Relaxed structures: Pm-3m SrZrO3(110) on F-43m TiNiSn(110)

1 cell of SrZrO3(110) on 1 of TiNiSn(110), with [001] along [1-10]; the film is strained by +0.7% and +0.7% in the plane and −0.4% along its normal. The learned potential PET-MAD placed the film on the substrate, for up to three pairs of terminations. DFT then relaxed up to 6 Å on each side of the interface, with the rest of the substrate held and the rest of the film rigid, and the same atoms of each slab alone.

The interface (11 Ni, 21 O, 11 Sn, 7 Sr, 11 Ti and 7 Zr atoms), relaxed in r2SCAN+rVV10:
68
Lattice="4.1671 0 0 0 5.8931 0 0 0 56" pbc="T T F"
Sn 0.001 2.871 6.991
Ni 2.085 4.353 7.266
Ti 0.001 5.792 7.278
Ni 0 1.463 9.214
Ti 2.086 2.945 9.182
Sn 2.084 0.012 9.253
Ti 0.001 0.003 11.311
Sn 0 2.948 11.29
Ni 2.084 4.418 11.309
Sn 2.084 0 13.374
Ni 0 1.473 13.374
Ti 2.084 2.947 13.374
Ti 0 0 15.458
Sn 0 2.947 15.458
Ni 2.084 4.42 15.458
Sn 2.084 0 17.541
Ni 0 1.473 17.541
Ti 2.084 2.947 17.541
Ti 0 0 19.625
Sn 0 2.947 19.625
Ni 2.084 4.42 19.625
Sn 2.084 0 21.709
Ni 0 1.473 21.709
Ti 2.084 2.947 21.709
Ti 0 0 23.795
Sn 0 2.951 23.785
Ni 2.084 4.425 23.788
Sn 2.084 0.039 25.843
Ni 0 1.47 25.855
Ti 2.084 2.97 25.878
Ni 2.084 4.368 27.816
Ti 0.001 5.735 27.91
Sn 0 2.855 28.003
O 0.001 0.021 29.735
Sr 2.085 1.344 30.646
Zr 0.001 4.182 30.897
O 2.085 4.055 31.078
O 0.001 2.296 31.823
O 0.001 5.324 32.53
Zr 0.001 1.27 33.617
O 2.085 1.253 33.656
Sr 2.085 4.373 33.756
O 0.001 2.752 35.097
O 0.001 5.699 35.097
Sr 2.085 1.279 36.555
Zr 0.001 4.225 36.555
O 2.085 4.225 36.555
O 0.001 2.752 38.014
O 0.001 5.699 38.014
Zr 0.001 1.279 39.472
O 2.085 1.279 39.472
Sr 2.085 4.225 39.472
O 0.001 2.752 40.93
O 0.001 5.699 40.93
Sr 2.085 1.279 42.389
Zr 0.001 4.225 42.389
O 2.085 4.225 42.389
O 0.001 2.752 43.847
O 0.001 5.699 43.847
Sr 2.086 4.386 45.157
O 2.086 1.185 45.311
Zr 0.002 1.31 45.354
O 0.006 5.304 46.417
O 0.002 2.426 47.042
Sr 2.084 1.392 48.237
Zr 0.003 4.428 48.17
O 2.087 3.981 48.339
O 0.005 0.222 49.092

The strained slab of Pm-3m SrZrO3(110) alone (21 O, 7 Sr and 7 Zr atoms), relaxed in r2SCAN+rVV10:
35
Lattice="4.1671 0 0 0 5.8931 0 0 0 33.6" pbc="T T F"
O 0.004 0.28 7.184
O 2.087 4.042 7.934
Sr 2.087 1.461 8.036
Zr 0.004 4.487 8.101
O 0.003 2.502 9.239
O 0.003 5.37 9.851
O 2.087 1.254 10.95
Zr 0.003 1.366 10.921
Sr 2.087 4.429 11.102
O 0.003 2.809 12.423
O 0.003 5.755 12.423
Sr 2.086 1.336 13.881
Zr 0.003 4.282 13.881
O 2.086 4.282 13.881
O 0.003 2.809 15.34
O 0.003 5.755 15.34
Zr 0.003 1.336 16.798
O 2.086 1.336 16.798
Sr 2.086 4.282 16.798
O 0.003 2.809 18.256
O 0.003 5.755 18.256
Sr 2.086 1.336 19.715
Zr 0.003 4.282 19.715
O 2.086 4.282 19.715
O 0.003 2.809 21.173
O 0.003 5.755 21.173
Sr 2.087 4.442 22.483
O 2.087 1.242 22.637
Zr 0.003 1.366 22.68
O 0.007 5.361 23.743
O 0.003 2.482 24.368
Zr 0.004 4.485 25.496
Sr 2.086 1.449 25.563
O 2.088 4.037 25.665
O 0.007 0.279 26.418
